Relaxed point defects in GaSbCdTe (Pmn21)

Each is one defect in a periodic cell, named by the atoms that it adds and removes. Nearby atoms may have rearranged, and its site needn't be the most stable one. Unless it was free, the lattice is the bulk crystal's, which may come from another functional.

One Te vacancy (Cd12Ga12Sb12Te11, charge +2), relaxed in r2SCAN+rVV10:
47
Lattice="0 8.9761 -6.3426 0 8.9761 6.3426 13.1955 0 0" pbc="T T T"
Sb 2.201 9.932 -4.924
Sb 11.002 9.933 -4.92
Sb 6.602 10.049 -4.865
Cd 2.615 12.199 -3.47
Cd 10.592 12.197 -3.467
Ga 2.264 7.954 -3.184
Ga 6.596 7.985 -3.249
Ga 10.93 7.954 -3.181
Cd 6.604 12.188 -3.094
Sb 0.001 7.913 -1.792
Sb 4.443 7.91 -1.712
Sb 8.748 7.91 -1.713
Te 0.004 3.32 -1.383
Te 4.398 3.288 -1.383
Te 8.807 3.285 -1.382
Te 4.363 12.276 -1.336
Te 8.843 12.275 -1.336
Ga 0.002 1.037 -0.056
Ga 4.429 9.933 -0.056
Ga 8.769 9.932 -0.057
Ga 4.433 0.994 -0.039
Ga 8.771 0.992 -0.037
Cd 4.41 5.755 0.023
Cd 8.778 5.753 0.02
Cd 13.191 5.772 0.003
Cd 4.43 14.786 0.009
Cd 8.763 14.787 0.008
Ga 0.001 9.545 0.208
Cd 13.191 15.187 0.285
Sb 2.249 10.02 1.459
Sb 6.6 10.042 1.454
Sb 10.949 10.021 1.459
Te 2.179 5.739 1.778
Te 6.596 5.659 1.792
Te 11.006 5.738 1.779
Te 2.245 14.623 1.787
Te 6.597 14.644 1.786
Te 10.945 14.623 1.792
Ga 6.599 7.985 3.078
Ga 2.255 8.01 3.185
Ga 10.944 8.011 3.184
Cd 2.197 12.16 3.221
Cd 6.603 12.182 3.211
Cd 11.008 12.158 3.221
Sb 0.001 8 4.579
Sb 4.456 7.951 4.625
Sb 8.742 7.951 4.625

One Te vacancy (Cd12Ga12Sb12Te11, charge +1, atomic moments summing to 0.4 μB), relaxed in r2SCAN+rVV10:
47
Lattice="0 8.9761 -6.3426 0 8.9761 6.3426 13.1955 0 0" pbc="T T T"
Sb 2.186 9.915 -4.902
Sb 11.014 9.913 -4.903
Sb 6.6 10.019 -4.854
Cd 2.541 12.16 -3.392
Cd 10.664 12.158 -3.392
Ga 2.2 7.923 -3.162
Ga 10.995 7.923 -3.162
Ga 6.597 7.973 -3.198
Cd 6.6 12.178 -3.102
Sb -0.001 7.932 -1.706
Sb 4.41 7.931 -1.702
Sb 8.783 7.93 -1.703
Te 0.006 3.312 -1.399
Te 4.392 3.284 -1.369
Te 8.816 3.28 -1.369
Te 4.374 12.265 -1.325
Te 8.829 12.264 -1.326
Ga 0.004 10.146 -0.236
Ga 0.002 1.036 -0.066
Ga 4.419 0.986 -0.022
Ga 8.781 0.983 -0.021
Cd 4.399 5.765 0.024
Cd 8.788 5.762 0.021
Cd 13.189 5.771 0.017
Ga 4.385 9.933 0.006
Ga 8.814 9.933 0.004
Cd 4.427 14.787 0.011
Cd 8.77 14.785 0.011
Cd 13.192 15.154 0.292
Sb 2.135 10.001 1.395
Sb 11.065 10.001 1.391
Sb 6.6 10.024 1.454
Te 2.175 5.699 1.798
Te 6.594 5.666 1.799
Te 11.01 5.699 1.8
Te 2.25 14.594 1.802
Te 6.598 14.64 1.801
Te 10.942 14.592 1.806
Ga 2.225 8.02 3.136
Ga 6.598 7.991 3.114
Ga 10.971 8.022 3.135
Cd 2.213 12.085 3.195
Cd 10.995 12.081 3.195
Cd 6.604 12.156 3.222
Sb 0 7.982 4.583
Sb 4.418 7.954 4.618
Sb 8.778 7.952 4.619

One Sb vacancy (Cd12Ga12Sb11Te12, charge +3), relaxed in r2SCAN+rVV10:
47
Lattice="0 8.9761 -6.3426 0 8.9761 6.3426 13.1955 0 0" pbc="T T T"
Sb 2.315 9.997 -4.884
Sb 6.597 9.991 -4.891
Sb 10.879 9.999 -4.883
Ga 2.219 8.004 -3.171
Ga 6.597 7.984 -3.198
Ga 10.972 8.002 -3.173
Cd 6.598 12.18 -3.228
Cd 2.303 12.157 -3.121
Cd 10.891 12.154 -3.115
Sb 13.193 7.929 -1.77
Sb 4.409 7.939 -1.708
Sb 8.783 7.935 -1.707
Te 0.002 12.2 -1.479
Te 0.001 3.309 -1.444
Te 4.457 3.328 -1.383
Te 8.748 3.333 -1.384
Te 4.468 12.257 -1.396
Te 8.726 12.259 -1.392
Ga 4.461 1.043 -0.098
Ga 8.731 1.049 -0.099
Ga 0.002 9.912 -0.084
Ga 4.436 9.97 -0.053
Ga 8.756 9.968 -0.054
Cd 4.411 5.786 0.02
Cd 8.788 5.786 0.027
Cd 13.19 5.805 -0.042
Cd 4.459 14.688 -0.015
Cd 8.736 14.696 -0.019
Ga -0.001 1.455 0.383
Cd 0.002 14.117 0.5
Sb 2.187 10.106 1.406
Sb 11.009 10.105 1.403
Sb 6.596 10.028 1.465
Te 2.155 5.652 1.78
Te 6.596 5.688 1.778
Te 11.041 5.653 1.79
Te 2.319 14.678 1.815
Te 6.599 14.679 1.786
Te 10.877 14.679 1.81
Ga 2.693 7.975 2.782
Ga 10.498 7.98 2.785
Ga 6.591 7.983 3.094
Cd 6.603 12.206 3.142
Cd 2.293 12.189 3.237
Cd 10.908 12.191 3.23
Sb 4.46 7.919 4.669
Sb 8.724 7.928 4.667

One Sb vacancy (Cd12Ga12Sb11Te12, charge -3), relaxed in r2SCAN+rVV10:
47
Lattice="0 8.9761 -6.3426 0 8.9761 6.3426 13.1955 0 0" pbc="T T T"
Sb 1.994 9.984 -5.062
Sb 11.203 9.978 -5.065
Sb 6.602 10.071 -4.838
Ga 2.14 7.999 -3.314
Ga 11.054 7.995 -3.315
Cd 2.109 12.128 -3.274
Cd 11.095 12.125 -3.278
Ga 6.597 8.017 -3.149
Cd 6.604 12.167 -2.997
Sb 4.324 7.916 -1.727
Sb 8.869 7.913 -1.728
Sb -0.001 7.955 -1.694
Te 4.325 3.266 -1.43
Te 8.867 3.268 -1.424
Te 13.194 3.449 -1.411
Te 4.288 12.202 -1.344
Te 8.919 12.201 -1.343
Te 0.003 12.307 -1.344
Cd 13.191 15.307 -0.965
Ga 4.362 0.964 0.045
Ga 8.837 0.959 0.04
Cd 4.325 5.727 0.03
Cd 8.861 5.731 0.038
Ga -0.001 9.969 0.046
Cd 4.389 14.756 0.037
Cd 8.8 14.753 0.042
Cd 0.005 5.837 0.142
Ga 4.28 9.889 0.086
Ga 8.917 9.886 0.084
Sb 6.599 9.975 1.447
Te 11.214 14.746 1.525
Te 1.975 14.754 1.52
Sb 2.1 9.85 1.697
Sb 11.096 9.846 1.699
Te 6.592 5.654 1.793
Te 6.592 14.64 1.834
Te 2.212 5.756 1.905
Te 10.984 5.751 1.898
Cd 2.096 12.306 3.03
Cd 11.09 12.301 3.035
Ga 6.594 7.978 3.178
Cd 6.598 12.125 3.24
Ga 1.775 7.947 3.827
Ga 11.416 7.937 3.822
Sb 8.801 7.945 4.644
Sb 4.389 7.952 4.646
Ga 0.003 9.67 5.494

One Sb vacancy (Cd12Ga12Sb11Te12, charge +1), relaxed in r2SCAN+rVV10:
47
Lattice="0 8.9761 -6.3426 0 8.9761 6.3426 13.1955 0 0" pbc="T T T"
Sb 1.946 9.979 -5.065
Sb 11.195 10.022 -5.022
Sb 6.583 10.027 -4.865
Ga 6.595 8.032 -3.157
Ga 2.192 8.129 -3.224
Ga 10.993 8.137 -3.217
Cd 2.212 12.06 -3.246
Cd 10.96 12.106 -3.21
Cd 6.591 12.202 -3.169
Sb 13.192 7.907 -1.74
Sb 4.368 7.969 -1.703
Sb 8.822 7.96 -1.7
Te 0.002 12.203 -1.44
Te 4.366 12.26 -1.435
Te 8.802 12.265 -1.414
Te 13.194 3.205 -1.329
Te 4.424 3.303 -1.344
Te 8.792 3.317 -1.338
Cd 13.192 5.736 -0.041
Cd 4.397 5.788 0.017
Cd 8.822 5.796 0.04
Ga 0.005 9.898 -0.046
Ga 4.414 9.993 -0.026
Ga 8.788 9.983 -0.022
Cd 4.456 14.699 -0.032
Cd 8.739 14.711 -0.028
Ga 4.318 1.046 0.093
Ga 8.847 1.061 0.1
Cd 0.006 14.161 0.51
Sb 2.182 10.139 1.467
Sb 6.602 10.078 1.477
Sb 11.025 10.151 1.466
Te 2.154 5.682 1.822
Te 6.602 5.728 1.798
Te 11.054 5.716 1.849
Te 2.327 14.723 1.83
Te 6.595 14.692 1.811
Te 10.877 14.743 1.816
Ga 2.679 8.005 2.866
Ga 10.594 8.048 2.929
Ga 6.617 8.038 3.132
Cd 6.611 12.226 3.224
Cd 2.186 12.264 3.299
Cd 11.019 12.287 3.283
Sb 4.49 7.99 4.723
Sb 8.732 8.004 4.734
Ga 13.112 9.381 5.647

One Sb vacancy (Cd12Ga12Sb11Te12, charge -1), loosely relaxed in r2SCAN+rVV10:
47
Lattice="0 8.9761 -6.3426 0 8.9761 6.3426 13.1955 0 0" pbc="T T T"
Sb 1.946 9.912 -5.157
Sb 11.254 9.916 -5.158
Sb 6.599 10.072 -4.801
Cd 2.17 12.146 -3.457
Cd 11.048 12.159 -3.452
Ga 6.597 7.995 -3.175
Ga 2.155 8.115 -3.237
Ga 11.046 8.11 -3.241
Cd 6.604 12.247 -3.084
Sb 0 7.817 -1.687
Sb 4.354 7.936 -1.718
Sb 8.844 7.932 -1.723
Te -0.001 3.147 -1.469
Te 0.009 12.108 -1.522
Te 4.281 12.231 -1.478
Te 8.93 12.233 -1.478
Te 4.384 3.314 -1.306
Te 8.818 3.321 -1.301
Cd 4.464 14.737 -0.134
Cd 8.718 14.739 -0.135
Ga 0 9.875 0
Ga 4.369 9.969 -0.02
Ga 8.821 9.967 -0.028
Ga 4.387 0.977 0.09
Ga 8.811 0.982 0.09
Cd 0.009 5.646 0.119
Cd 4.262 5.818 0.116
Cd 8.924 5.825 0.127
Cd 0.003 14.046 0.442
Sb 6.598 10.109 1.434
Sb 2.186 10.005 1.518
Sb 11.004 10.021 1.51
Te 10.875 14.732 1.744
Te 6.592 5.734 1.762
Te 2.319 14.727 1.755
Te 6.593 14.658 1.765
Te 2.122 5.887 2.001
Te 11.082 5.903 2.003
Ga 6.593 8.058 3.084
Cd 2.246 12.238 3.169
Cd 10.95 12.251 3.168
Cd 6.602 12.225 3.275
Ga 1.984 8.32 3.628
Ga 11.182 8.323 3.601
Sb 4.451 8.03 4.63
Sb 8.734 8.033 4.631
Ga 13.16 9.302 5.217

One Sb vacancy (Cd12Ga12Sb11Te12, charge -4, atomic moments summing to 0.5 μB), relaxed in r2SCAN+rVV10:
47
Lattice="0 8.9761 -6.3426 0 8.9761 6.3426 13.1955 0 0" pbc="T T T"
Sb 2.024 9.986 -4.983
Sb 11.176 9.987 -4.983
Sb 6.6 10.023 -4.89
Ga 2.164 7.992 -3.261
Ga 11.031 7.994 -3.261
Ga 6.596 8.005 -3.165
Cd 2.125 12.155 -3.24
Cd 11.08 12.158 -3.241
Cd 6.603 12.177 -3.11
Sb 4.357 7.929 -1.701
Sb 8.837 7.93 -1.703
Sb 0 7.956 -1.681
Te -0.001 3.298 -1.392
Te 4.342 3.265 -1.416
Te 8.851 3.265 -1.417
Te 8.862 12.249 -1.373
Te 4.341 12.251 -1.374
Te 0.004 12.377 -1.345
Cd 13.188 15.359 -0.675
Ga 4.328 0.918 0.019
Ga 8.872 0.918 0.019
Cd 0.002 5.741 0.042
Cd 4.331 5.734 0.045
Cd 8.856 5.735 0.043
Ga -0.001 10.033 -0.01
Cd 4.357 14.83 -0.007
Cd 8.831 14.828 -0.006
Ga 4.308 9.946 0.063
Ga 8.889 9.944 0.063
Sb 6.599 9.952 1.474
Sb 2.112 9.863 1.608
Sb 11.085 9.861 1.611
Te 2.036 14.716 1.622
Te 11.153 14.715 1.625
Te 6.594 5.701 1.799
Te 11.014 5.731 1.844
Te 6.594 14.66 1.776
Te 2.177 5.731 1.851
Cd 2.109 12.236 3.069
Cd 11.082 12.236 3.069
Cd 6.595 12.145 3.206
Ga 6.596 7.998 3.316
Ga 1.47 7.95 3.713
Ga 11.719 7.943 3.712
Sb 4.216 7.973 4.543
Sb 8.974 7.971 4.545
Ga 0.003 9.484 5.685

One Cd vacancy (Cd11Ga12Sb12Te12, charge -1, atomic moments summing to 0.5 μB), relaxed in r2SCAN+rVV10:
47
Lattice="0 8.9761 -6.3426 0 8.9761 6.3426 13.1955 0 0" pbc="T T T"
Sb 2.154 10.015 -4.854
Sb 6.596 9.996 -4.891
Sb 11.04 10.019 -4.858
Cd 2.178 12.344 -3.288
Cd 11.02 12.347 -3.293
Ga 2.231 7.942 -3.188
Ga 10.96 7.948 -3.191
Ga 6.594 7.99 -3.181
Cd 6.597 12.184 -3.169
Sb 4.407 7.907 -1.669
Sb 8.782 7.909 -1.672
Sb 13.192 7.949 -1.718
Te 4.378 3.277 -1.358
Te 8.809 3.281 -1.36
Te 0 12.248 -1.433
Te 4.361 12.273 -1.439
Te 8.837 12.277 -1.443
Te 13.194 3.463 -1.183
Ga 0.002 1.041 -0.104
Ga 4.368 0.959 -0.014
Ga 8.825 0.962 -0.014
Ga -0.001 9.974 0.005
Ga 4.369 9.986 -0.027
Ga 8.826 9.99 -0.032
Cd 4.396 14.733 0.007
Cd 8.789 14.735 0.009
Cd 13.19 14.735 0.001
Cd 4.294 5.747 0.12
Cd 8.894 5.75 0.116
Sb 6.598 10.033 1.449
Sb 2.193 10.031 1.505
Sb 11.001 10.032 1.504
Te 1.911 5.758 1.563
Te 11.278 5.762 1.559
Te 6.595 5.691 1.769
Te 2.197 14.616 1.791
Te 10.989 14.619 1.793
Te 6.592 14.651 1.797
Ga 2.181 7.893 3.083
Ga 11.013 7.896 3.083
Ga 6.598 7.993 3.148
Cd 6.592 12.167 3.229
Cd 2.069 12.153 3.303
Cd 11.12 12.155 3.305
Sb -0.001 7.939 4.618
Sb 4.372 7.921 4.608
Sb 8.821 7.922 4.609

One Ga vacancy (Cd12Ga11Sb12Te12, charge -3), loosely relaxed in r2SCAN+rVV10:
47
Lattice="0 8.9761 -6.3426 0 8.9761 6.3426 13.1955 0 0" pbc="T T T"
Sb 1.847 9.959 -5.055
Sb 11.353 9.959 -5.059
Sb 6.599 10.01 -4.917
Ga 6.597 8.02 -3.181
Ga 2.181 8.097 -3.24
Ga 11.018 8.095 -3.246
Cd 2.179 12.015 -3.237
Cd 11.021 12.017 -3.244
Cd 6.604 12.16 -3.159
Sb 4.375 7.94 -1.711
Sb 8.822 7.941 -1.715
Sb -0.001 7.954 -1.69
Te 4.371 3.262 -1.39
Te 8.824 3.263 -1.387
Te 0.001 12.31 -1.387
Te 4.374 12.27 -1.405
Te 8.832 12.27 -1.404
Te 0.003 3.182 -1.311
Cd 0.001 5.682 -0.111
Cd 0.004 14.885 -0.119
Cd 4.356 5.748 0.011
Cd 8.833 5.753 0.01
Ga 0 10 -0.027
Ga 4.378 9.968 -0.015
Ga 8.824 9.968 -0.017
Cd 4.361 14.781 0.008
Cd 8.839 14.78 0.01
Ga 4.251 0.98 0.113
Ga 8.947 0.977 0.113
Sb 2.193 10.007 1.492
Sb 6.602 10.009 1.464
Sb 11.006 10.008 1.495
Te 2.162 5.633 1.775
Te 11.028 5.633 1.771
Te 6.595 5.698 1.778
Te 2.165 14.685 1.78
Te 6.598 14.667 1.777
Te 11.035 14.682 1.78
Ga 2.073 7.931 3.171
Ga 11.122 7.928 3.172
Ga 6.597 7.997 3.206
Cd 2.085 12.219 3.206
Cd 6.599 12.175 3.218
Cd 11.107 12.217 3.215
Sb 4.349 7.987 4.63
Sb 8.844 7.985 4.63
Sb 0 8.248 4.763

One Ga vacancy (Cd12Ga11Sb12Te12, charge -2, atomic moments summing to 0.5 μB), relaxed in r2SCAN+rVV10:
47
Lattice="0 8.9761 -6.3426 0 8.9761 6.3426 13.1955 0 0" pbc="T T T"
Sb 1.903 9.908 -5.128
Sb 11.298 9.91 -5.125
Sb 6.599 10.015 -4.875
Ga 2.18 8.072 -3.269
Ga 11.007 8.076 -3.265
Cd 2.145 12.033 -3.324
Cd 11.052 12.033 -3.326
Ga 6.594 7.996 -3.174
Cd 6.604 12.176 -3.141
Sb 4.359 7.938 -1.719
Sb 8.828 7.936 -1.717
Sb 13.193 7.956 -1.721
Te 4.33 12.244 -1.452
Te 4.385 3.274 -1.366
Te 8.821 3.276 -1.364
Te 8.873 12.245 -1.448
Te 0.001 12.272 -1.432
Te 0.003 3.199 -1.262
Cd 13.194 5.722 -0.095
Cd 4.339 5.765 0.034
Cd 8.852 5.765 0.036
Ga 0.002 9.979 -0.032
Ga 4.376 9.968 -0.024
Ga 8.821 9.967 -0.024
Cd 4.368 14.734 -0.015
Cd 8.83 14.736 -0.013
Cd 0.001 14.768 -0.029
Ga 4.314 0.985 0.099
Ga 8.887 0.987 0.103
Sb 6.599 10.036 1.454
Sb 2.189 10.056 1.491
Sb 11.011 10.056 1.491
Te 2.138 5.709 1.824
Te 6.596 5.695 1.77
Te 11.056 5.712 1.827
Te 2.193 14.658 1.787
Te 6.597 14.657 1.763
Te 11.004 14.662 1.788
Ga 2.166 8.031 3.206
Ga 6.598 7.999 3.154
Ga 11.031 8.035 3.21
Cd 6.603 12.189 3.229
Cd 2.089 12.224 3.262
Cd 11.112 12.225 3.26
Sb 4.407 7.979 4.655
Sb 8.789 7.982 4.658
Sb 0.005 8.112 4.799

One interstitial Te atom (Cd12Ga12Sb12Te13, charge -2), loosely relaxed in r2SCAN+rVV10:
49
Lattice="0 8.9761 -6.3426 0 8.9761 6.3426 13.1955 0 0" pbc="T T T"
Sb 11.048 9.399 -4.892
Sb 6.644 10.108 -4.919
Sb 2.28 10.063 -4.756
Ga 6.657 8.07 -3.263
Ga 2.182 7.896 -3.23
Cd 6.68 12.243 -3.171
Cd 2.273 12.243 -3.058
Ga 11.181 7.649 -3.046
Cd 10.931 11.438 -3.022
Te 8.256 3.27 -2.088
Sb 4.422 7.874 -1.813
Sb 8.841 7.931 -1.735
Sb 0.121 7.761 -1.538
Te 4.318 3.336 -1.418
Te 13.17 12.198 -1.437
Te 13.089 3.313 -1.295
Te 4.479 12.279 -1.34
Te 8.824 12.293 -1.325
Cd 8.548 5.586 -0.354
Cd 13.086 14.798 -0.152
Ga 8.858 1.436 -0.052
Ga 0.034 9.939 -0.052
Ga 4.318 9.889 -0.141
Cd 4.272 14.836 -0.06
Ga 4.416 1.04 -0.005
Cd 4.533 5.8 0.04
Ga 8.771 9.965 -0.018
Cd 8.934 14.908 -0.03
Ga 0.082 1.052 0.176
Cd 13.083 5.722 0.343
Te 10.045 3.635 0.876
Sb 6.488 9.914 1.329
Sb 2.198 10.039 1.447
Sb 11.018 10.053 1.391
Te 6.556 14.835 1.565
Te 2.09 14.607 1.7
Te 2.344 5.689 1.807
Te 11.052 14.435 1.791
Te 6.689 5.782 1.852
Te 11.428 5.821 2.566
Cd 6.046 12.281 2.626
Ga 2.201 8.014 3.122
Ga 6.666 8.082 3.216
Ga 11.053 8.24 3.236
Cd 2.029 12.176 3.248
Cd 10.865 12.061 3.283
Sb 4.39 8.031 4.603
Sb 0.082 8.16 4.702
Sb 8.858 8.221 4.717

One interstitial Te atom (Cd12Ga12Sb12Te13, charge -1, atomic moments summing to 0.6 μB), relaxed in r2SCAN+rVV10:
49
Lattice="0 8.9761 -6.3426 0 8.9761 6.3426 13.1955 0 0" pbc="T T T"
Sb 6.614 10.125 -4.928
Sb 11.098 9.654 -4.83
Sb 2.261 10.041 -4.799
Ga 6.596 8.087 -3.282
Ga 11.074 7.7 -3.158
Ga 2.163 7.912 -3.231
Cd 6.612 12.241 -3.164
Cd 2.242 12.208 -3.084
Cd 10.986 11.685 -2.95
Te 8.363 3.219 -1.938
Sb 4.394 7.896 -1.807
Sb 8.789 7.996 -1.795
Sb 0.033 7.8 -1.638
Te 4.295 3.334 -1.416
Te 13.129 3.284 -1.381
Te 0.041 12.174 -1.32
Te 4.439 12.274 -1.34
Te 8.773 12.287 -1.337
Cd 8.472 5.703 -0.378
Ga 4.334 9.894 -0.126
Cd 13.151 14.783 -0.079
Ga 4.402 1.039 -0.037
Ga 8.894 1.371 0.044
Cd 4.534 5.806 0.014
Ga 0.031 9.873 -0.014
Ga 8.767 9.967 -0.025
Cd 4.34 14.807 -0.016
Cd 8.857 14.85 -0.036
Ga 0.092 1.036 0.071
Cd 13.172 5.711 0.183
Te 10.13 3.919 0.864
Sb 6.504 9.912 1.348
Sb 10.995 9.986 1.404
Sb 2.211 9.963 1.452
Te 11.014 14.47 1.747
Te 2.139 14.611 1.727
Te 6.578 14.775 1.666
Te 2.354 5.655 1.779
Te 6.665 5.771 1.848
Te 11.676 5.778 2.587
Cd 6.118 12.214 2.764
Ga 2.198 7.949 3.133
Ga 6.619 8.058 3.211
Cd 2.068 12.137 3.174
Cd 10.894 12.064 3.223
Ga 10.936 8.165 3.254
Sb 4.375 7.99 4.625
Sb 0.028 8.072 4.664
Sb 8.782 8.168 4.754

One interstitial Sb atom (Cd12Ga12Sb13Te12, charge +1), loosely relaxed in r2SCAN+rVV10:
49
Lattice="0 8.9761 -6.3426 0 8.9761 6.3426 13.1955 0 0" pbc="T T T"
Sb 11.022 9.915 -5.195
Sb 2.232 10.041 -4.991
Sb 6.607 10.011 -5.015
Ga 2.242 8.055 -3.286
Ga 6.508 8.059 -3.282
Ga 11.005 8.122 -3.212
Cd 2.162 12.168 -3.245
Cd 6.717 12.154 -3.245
Sb 8.735 8.087 -1.856
Sb 0.05 8.043 -1.807
Cd 10.893 12.3 -1.771
Sb 4.377 7.977 -1.747
Te 4.393 3.285 -1.487
Te 8.762 3.284 -1.498
Te 13.176 3.291 -1.534
Te 4.395 12.241 -1.501
Te 0.299 12.301 -1.11
Te 8.261 12.318 -0.839
Ga 8.75 0.898 -0.258
Ga 0.108 1.006 -0.209
Cd 0.213 5.78 -0.24
Cd 8.691 5.874 -0.231
Ga 4.417 1.001 -0.147
Cd 4.378 5.752 -0.097
Ga 4.402 9.988 -0.089
Ga 0.076 9.896 0.048
Cd 4.424 14.635 0.019
Ga 8.724 9.849 0.075
Cd 0.068 14.89 0.111
Cd 8.792 14.965 0.146
Te 11.068 5.848 1.378
Sb 11.001 9.959 1.43
Sb 6.517 9.903 1.496
Sb 2.272 9.96 1.477
Te 6.583 5.632 1.643
Te 2.211 5.655 1.712
Te 2.254 14.69 1.813
Te 6.572 14.702 1.83
Te 11.024 14.755 1.806
Sb 9.9 3.354 2.069
Ga 6.463 7.848 3.08
Ga 2.258 7.921 3.108
Ga 10.99 7.936 3.119
Cd 6.585 12.147 3.091
Cd 2.203 12.169 3.112
Cd 10.935 12.187 3.085
Sb 8.72 7.831 4.462
Sb 0.028 7.893 4.542
Sb 4.375 7.834 4.668

One interstitial Sb atom (Cd12Ga12Sb13Te12, charge -1), loosely relaxed in r2SCAN+rVV10:
49
Lattice="0 8.9761 -6.3426 0 8.9761 6.3426 13.1955 0 0" pbc="T T T"
Sb 11.025 9.972 -5.066
Sb 6.576 10.047 -5.025
Sb 2.185 10.072 -5.02
Ga 2.187 8.061 -3.354
Cd 6.787 12.276 -3.435
Ga 11.028 8.048 -3.278
Ga 6.527 8.138 -3.232
Cd 11.168 11.973 -3.215
Cd 2.328 12.144 -3.168
Sb 9.047 13.364 -2.332
Sb 0.035 8.005 -1.818
Sb 4.32 8.055 -1.808
Sb 8.786 8.062 -1.845
Te 4.423 3.271 -1.509
Te 13.14 3.27 -1.511
Te 4.579 12.25 -1.511
Te 8.776 3.436 -1.444
Te 0.112 12.229 -1.404
Ga 0.015 0.959 -0.183
Ga 8.779 1.105 -0.177
Cd 0.035 5.789 -0.186
Cd 4.224 5.807 -0.231
Ga 4.384 0.973 -0.142
Cd 8.767 5.944 -0.059
Ga 4.434 10.002 -0.058
Ga 0.045 9.943 -0.046
Te 8.164 12.206 0.003
Cd 4.414 14.623 0.046
Cd 0.029 14.716 -0.023
Ga 8.794 9.737 0.146
Cd 8.849 15.129 0.205
Sb 2.237 10.003 1.425
Te 6.416 5.771 1.492
Sb 11.063 9.896 1.464
Te 11.062 5.671 1.563
Sb 6.519 9.773 1.574
Te 2.159 5.622 1.68
Te 2.195 14.644 1.782
Te 11.075 14.676 1.806
Te 6.555 14.797 1.87
Ga 2.223 7.917 3.039
Ga 11.047 7.854 3.081
Cd 6.658 12.132 3.055
Cd 10.892 12.127 3.078
Ga 6.485 7.782 3.222
Cd 2.181 12.147 3.159
Sb 0.045 7.857 4.551
Sb 8.797 8.025 4.551
Sb 4.305 7.81 4.668

One interstitial Sb atom (Cd12Ga12Sb13Te12, charge -3), relaxed in r2SCAN+rVV10:
49
Lattice="0 8.9761 -6.3426 0 8.9761 6.3426 13.1955 0 0" pbc="T T T"
Ga 12.951 9.204 -5.737
Sb 2.148 9.975 -4.869
Sb 6.563 10.011 -4.925
Ga 11.916 7.925 -3.949
Sb 9.818 9.324 -3.539
Cd 2.229 12.163 -3.211
Ga 2.247 8.045 -3.073
Ga 6.552 8.053 -3.089
Cd 10.998 11.857 -3.064
Cd 6.593 12.096 -3.1
Sb 0.032 7.786 -1.657
Te 0.206 3.29 -1.646
Te 8.611 3.314 -1.588
Sb 4.399 7.885 -1.617
Te 4.278 3.308 -1.363
Sb 8.6 7.771 -1.444
Te 0.047 12.112 -1.423
Te 4.36 12.229 -1.35
Te 8.725 12.311 -1.275
Cd 13.093 14.632 -0.192
Cd 4.338 14.783 -0.079
Ga 4.334 0.997 -0.007
Cd 13.108 5.56 -0.036
Ga 13.099 9.843 -0.034
Ga 4.338 9.912 0.021
Ga 8.648 9.939 0.029
Cd 8.716 14.814 0.045
Cd 4.382 5.732 0.122
Ga 8.981 0.993 0.155
Cd 8.769 5.515 0.169
Sb 11.305 2.248 0.51
Sb 2.118 9.999 1.44
Sb 6.491 10.083 1.537
Sb 10.904 10.065 1.454
Te 2.131 14.831 1.636
Te 10.981 14.517 1.663
Te 6.471 14.793 1.747
Te 2.118 5.697 1.808
Te 6.539 5.672 1.936
Te 10.996 5.665 1.905
Cd 2.283 12.358 2.901
Ga 10.957 8.014 3.091
Cd 6.401 12.348 3.116
Ga 2.136 8.016 3.167
Ga 6.61 8.051 3.207
Cd 11.02 12.199 3.265
Sb 4.358 7.989 4.596
Sb 13.134 7.957 4.618
Sb 8.824 8.014 4.682

One interstitial Sb atom (Cd12Ga12Sb13Te12, charge +2, atomic moments summing to 0.5 μB), relaxed in r2SCAN+rVV10:
49
Lattice="0 8.9761 -6.3426 0 8.9761 6.3426 13.1955 0 0" pbc="T T T"
Sb 11.054 9.892 -5.13
Sb 2.252 10.006 -4.968
Sb 6.606 10.003 -4.989
Ga 2.231 8.015 -3.263
Ga 6.527 8.031 -3.266
Cd 2.225 12.186 -3.312
Cd 6.468 12.172 -3.251
Ga 11.01 8.062 -3.175
Cd 10.949 12.275 -1.965
Sb 0.046 8.007 -1.774
Sb 8.745 8.07 -1.828
Sb 4.386 7.967 -1.747
Te 0.007 3.296 -1.519
Te 8.796 3.287 -1.489
Te 4.386 3.299 -1.442
Te 4.335 12.262 -1.418
Te 0.298 12.292 -1.217
Te 8.359 12.31 -1.04
Ga 8.766 0.894 -0.226
Ga 0.129 1.029 -0.187
Cd 0.178 5.758 -0.185
Cd 8.797 5.891 -0.178
Ga 4.42 0.996 -0.144
Cd 4.416 5.773 -0.071
Ga 4.391 9.964 -0.072
Ga 0.073 9.91 0.026
Cd 4.405 14.71 0.019
Ga 8.735 9.882 0.059
Cd 0.041 14.855 0.081
Cd 8.767 14.913 0.132
Sb 11.005 9.978 1.416
Sb 2.256 9.975 1.477
Sb 6.532 9.969 1.48
Te 11.112 5.753 1.565
Te 2.234 5.686 1.714
Te 6.63 5.66 1.66
Te 2.231 14.68 1.791
Te 6.561 14.682 1.817
Te 11.007 14.732 1.789
Sb 9.651 3.295 1.88
Ga 2.238 7.944 3.115
Ga 6.497 7.903 3.066
Cd 2.231 12.181 3.115
Cd 6.558 12.17 3.142
Cd 10.984 12.185 3.096
Ga 10.984 7.997 3.153
Sb 8.722 7.837 4.49
Sb 0.022 7.912 4.566
Sb 4.392 7.868 4.63
